Relaxed surfaces of PdAu6 (R-3m)

Miller indices refer to the conventional cell with roughly a = 4.6 Å, c = 19.7 Å. A slab's termination, or an adsorbate's site, needn't be the most stable one. Unless it was free, the lattice is the bulk crystal's, which may come from another functional.

A (10-17) slab (24 Au and 4 Pd atoms), relaxed in r2SCAN:
28
Lattice="4.5973 0 0 -2.2987 11.3886 0 0 0 21.2417" pbc="T T F"
Au 0 3.264 7.146
Au 2.299 4.91 7.131
Au 0 6.539 7.127
Au 0 0.026 7.173
Au 2.299 1.629 7.174
Au 2.299 8.158 7.174
Pd 0 9.793 7.3
Au 2.299 9.796 9.445
Au 2.299 0.052 9.496
Pd 0 1.666 9.459
Au 2.299 3.273 9.472
Au 0 4.863 9.474
Au 2.299 6.496 9.502
Au 0 8.139 9.475
Au 0 0.043 11.74
Au 0 6.487 11.746
Au 2.299 1.675 11.768
Au 0 3.265 11.77
Pd 2.299 4.873 11.783
Au 2.299 8.131 11.796
Au 0 9.788 11.767
Pd 0 8.134 13.942
Au 2.299 0 14.115
Au 0 1.628 14.111
Au 2.299 3.274 14.095
Au 0 4.909 14.067
Au 2.299 6.512 14.069
Au 2.299 9.769 14.068

A (10-17) slab with H added as an adsorbate (48 Au, 1 H and 8 Pd atoms), relaxed in r2SCAN with the first 28 atoms held:
57
Lattice="9.1947 0 0 -2.2987 11.3886 0 0 0 21.2417" pbc="T T F"
Au 0 0.026 5.923
Au 4.597 0.026 5.923
Au 2.299 1.629 5.924
Au 6.896 1.629 5.924
Au 0 3.264 5.896
Au 4.597 3.264 5.896
Au 2.299 4.91 5.881
Au 6.896 4.91 5.881
Au 0 6.539 5.877
Au 4.597 6.539 5.877
Au 2.299 8.158 5.924
Au 6.896 8.158 5.924
Pd 0 9.793 6.05
Pd 4.597 9.793 6.05
Au 2.299 0.052 8.246
Au 6.896 0.052 8.246
Pd 0 1.666 8.209
Pd 4.597 1.666 8.209
Au 2.299 3.273 8.222
Au 6.896 3.273 8.222
Au 0 4.863 8.224
Au 4.597 4.863 8.224
Au 0 8.139 8.225
Au 4.597 8.139 8.225
Au 2.299 9.796 8.195
Au 6.896 9.796 8.195
Au 2.299 6.496 8.252
Au 6.896 6.496 8.252
Au 0.419 0.034 10.497
Au 5.013 0.048 10.489
Au 2.722 1.673 10.498
Au 7.327 1.676 10.499
Au 0.421 3.265 10.504
Au 5.018 3.26 10.499
Pd 2.723 4.875 10.516
Pd 7.324 4.876 10.528
Au 0.421 6.489 10.492
Au 5.023 6.48 10.494
Au 2.727 8.119 10.535
Au 7.323 8.132 10.513
Au 0.441 9.776 10.516
Au 5.027 9.786 10.504
Pd 0.852 8.116 12.731
Pd 5.443 8.135 12.664
Au 3.196 0.014 12.843
Au 7.767 0.001 12.843
Au 0.875 1.609 12.849
Au 3.165 3.263 12.817
Au 7.78 3.282 12.824
Au 0.889 4.899 12.787
Au 5.47 4.882 12.792
Au 3.171 6.496 12.802
Au 7.739 6.467 12.823
Au 3.163 9.76 12.794
Au 5.484 1.642 12.857
Au -1.446 9.804 12.852
H -0.757 8.132 13.467

A (10-17) slab with H added as an adsorbate (48 Au, 1 H and 8 Pd atoms), relaxed in r2SCAN with the first 28 atoms held:
57
Lattice="9.1947 0 0 -2.2987 11.3886 0 0 0 21.2417" pbc="T T F"
Au 0 0.026 5.923
Au 4.597 0.026 5.923
Au 2.299 1.629 5.924
Au 6.896 1.629 5.924
Au 0 3.264 5.896
Au 4.597 3.264 5.896
Au 2.299 4.91 5.881
Au 6.896 4.91 5.881
Au 0 6.539 5.877
Au 4.597 6.539 5.877
Au 2.299 8.158 5.924
Au 6.896 8.158 5.924
Pd 0 9.793 6.05
Pd 4.597 9.793 6.05
Au 2.299 0.052 8.246
Au 6.896 0.052 8.246
Pd 0 1.666 8.209
Pd 4.597 1.666 8.209
Au 2.299 3.273 8.222
Au 6.896 3.273 8.222
Au 0 4.863 8.224
Au 4.597 4.863 8.224
Au 0 8.139 8.225
Au 4.597 8.139 8.225
Au 2.299 9.796 8.195
Au 6.896 9.796 8.195
Au 2.299 6.496 8.252
Au 6.896 6.496 8.252
Au 8.764 0.047 10.508
Au 4.197 0.061 10.482
Au 1.858 1.659 10.533
Au 6.488 1.685 10.515
Au -0.41 3.269 10.517
Au 4.162 3.261 10.52
Pd 1.891 4.894 10.495
Pd 6.468 4.871 10.532
Au -0.422 6.472 10.5
Au 4.197 6.504 10.481
Au 1.854 8.118 10.528
Au 6.499 8.139 10.495
Au -0.422 9.83 10.53
Au 4.159 9.778 10.528
Pd -0.808 8.149 12.681
Pd 3.716 8.09 12.698
Au 6.07 0.015 12.845
Au 3.707 1.6 12.835
Au 6.021 3.263 12.818
Au 1.508 3.4 12.803
Au -0.884 4.908 12.814
Au 3.793 4.978 12.803
Au 1.437 6.489 12.812
Au 6.078 6.566 12.802
Au 5.996 9.65 12.803
Au 1.479 9.776 12.792
Au 8.361 1.749 12.936
Au -0.888 11.23 12.971
H 0.337 0.876 13.907

A (10-17) slab (48 Au and 8 Pd atoms), relaxed in r2SCAN with the first 28 atoms held:
56
Lattice="9.1947 0 0 -2.2987 11.3886 0 0 0 21.2417" pbc="T T F"
Au 0 0.026 5.923
Au 4.597 0.026 5.923
Au 2.299 1.629 5.924
Au 6.896 1.629 5.924
Au 0 3.264 5.896
Au 4.597 3.264 5.896
Au 2.299 4.91 5.881
Au 6.896 4.91 5.881
Au 0 6.539 5.877
Au 4.597 6.539 5.877
Au 2.299 8.158 5.924
Au 6.896 8.158 5.924
Pd 0 9.793 6.05
Pd 4.597 9.793 6.05
Au 2.299 0.052 8.246
Au 6.896 0.052 8.246
Pd 0 1.666 8.209
Pd 4.597 1.666 8.209
Au 2.299 3.273 8.222
Au 6.896 3.273 8.222
Au 0 4.863 8.224
Au 4.597 4.863 8.224
Au 0 8.139 8.225
Au 4.597 8.139 8.225
Au 2.299 9.796 8.195
Au 6.896 9.796 8.195
Au 2.299 6.496 8.252
Au 6.896 6.496 8.252
Au 0.416 0.043 10.494
Au 5.014 0.045 10.495
Au 2.727 1.673 10.511
Au 7.325 1.674 10.512
Au 0.423 3.264 10.515
Au 5.019 3.262 10.513
Pd 2.724 4.871 10.524
Pd 7.321 4.87 10.523
Au 0.424 6.481 10.499
Au 5.023 6.482 10.501
Au 2.733 8.124 10.527
Au 7.331 8.126 10.529
Au 0.437 9.784 10.515
Au 5.033 9.785 10.513
Pd 0.835 8.126 12.687
Pd 5.436 8.132 12.689
Au 3.149 3.271 12.832
Au 7.751 3.275 12.832
Au 0.858 4.909 12.811
Au 5.451 4.902 12.811
Au 3.145 6.512 12.805
Au 7.738 6.508 12.803
Au 3.144 9.748 12.809
Au -1.45 9.752 12.809
Au 0.856 1.622 12.859
Au 5.457 1.628 12.859
Au 0.859 11.374 12.86
Au 5.452 11.37 12.861

A (10-17) slab (48 Au and 8 Pd atoms), relaxed in HSE06+D4 with the first 28 atoms held:
56
Lattice="9.1947 0 0 -2.2987 11.3886 0 0 0 21.2417" pbc="T T F"
Au 0 0.026 5.923
Au 4.597 0.026 5.923
Au 2.299 1.629 5.924
Au 6.896 1.629 5.924
Au 0 3.264 5.896
Au 4.597 3.264 5.896
Au 2.299 4.91 5.881
Au 6.896 4.91 5.881
Au 0 6.539 5.877
Au 4.597 6.539 5.877
Au 2.299 8.158 5.924
Au 6.896 8.158 5.924
Pd 0 9.793 6.05
Pd 4.597 9.793 6.05
Au 2.299 0.052 8.246
Au 6.896 0.052 8.246
Pd 0 1.666 8.209
Pd 4.597 1.666 8.209
Au 2.299 3.273 8.222
Au 6.896 3.273 8.222
Au 0 4.863 8.224
Au 4.597 4.863 8.224
Au 0 8.139 8.225
Au 4.597 8.139 8.225
Au 2.299 9.796 8.195
Au 6.896 9.796 8.195
Au 2.299 6.496 8.252
Au 6.896 6.496 8.252
Au 0.33 0.045 10.446
Au 4.927 0.045 10.446
Au 2.639 1.68 10.47
Au 7.236 1.68 10.47
Au 0.332 3.27 10.459
Au 4.93 3.27 10.459
Pd 2.634 4.876 10.475
Pd 7.232 4.876 10.476
Au 0.34 6.49 10.457
Au 4.937 6.49 10.456
Au 2.647 8.131 10.475
Au 7.244 8.131 10.475
Au 0.35 9.782 10.462
Au 4.947 9.782 10.462
Pd 0.687 8.134 12.627
Pd 5.284 8.133 12.627
Au 2.999 0.005 12.74
Au 7.597 0.006 12.74
Au 0.7 1.653 12.744
Au 5.296 1.652 12.744
Au 2.996 3.293 12.748
Au 7.593 3.292 12.748
Au 0.699 4.901 12.728
Au 5.297 4.902 12.728
Au 2.986 6.505 12.703
Au 7.584 6.506 12.703
Au -1.607 9.763 12.706
Au 2.991 9.764 12.706

A (10-17) slab with H added as an adsorbate (48 Au, 1 H and 8 Pd atoms), relaxed in HSE06+D4 with the first 28 atoms held:
57
Lattice="9.1947 0 0 -2.2987 11.3886 0 0 0 21.2417" pbc="T T F"
Au 0 0.026 5.923
Au 4.597 0.026 5.923
Au 2.299 1.629 5.924
Au 6.896 1.629 5.924
Au 0 3.264 5.896
Au 4.597 3.264 5.896
Au 2.299 4.91 5.881
Au 6.896 4.91 5.881
Au 0 6.539 5.877
Au 4.597 6.539 5.877
Au 2.299 8.158 5.924
Au 6.896 8.158 5.924
Pd 0 9.793 6.05
Pd 4.597 9.793 6.05
Au 2.299 0.052 8.246
Au 6.896 0.052 8.246
Pd 0 1.666 8.209
Pd 4.597 1.666 8.209
Au 2.299 3.273 8.222
Au 6.896 3.273 8.222
Au 0 4.863 8.224
Au 4.597 4.863 8.224
Au 0 8.139 8.225
Au 4.597 8.139 8.225
Au 2.299 9.796 8.195
Au 6.896 9.796 8.195
Au 2.299 6.496 8.252
Au 6.896 6.496 8.252
Au 4.931 0.05 10.442
Au 0.339 0.043 10.453
Au 2.641 1.681 10.468
Au 7.243 1.679 10.463
Au 0.334 3.268 10.455
Au 4.936 3.264 10.458
Pd 2.637 4.872 10.474
Pd 7.241 4.882 10.491
Au 0.349 6.494 10.456
Au 4.944 6.488 10.457
Au 2.654 8.13 10.491
Au 7.236 8.134 10.464
Au 0.363 9.772 10.468
Au 4.952 9.783 10.462
Pd 5.29 8.14 12.625
Au 3.036 0.018 12.74
Au 7.63 0.013 12.744
Au 0.732 1.648 12.746
Au 3.028 3.293 12.749
Au 7.623 3.285 12.747
Au 0.728 4.892 12.72
Au 5.333 4.887 12.722
Au 3.021 6.482 12.706
Au 7.592 6.492 12.733
Pd 0.718 8.115 12.687
Au -1.587 9.788 12.73
Au 3.022 9.782 12.709
Au 5.328 1.647 12.757
H -0.842 8.111 13.388
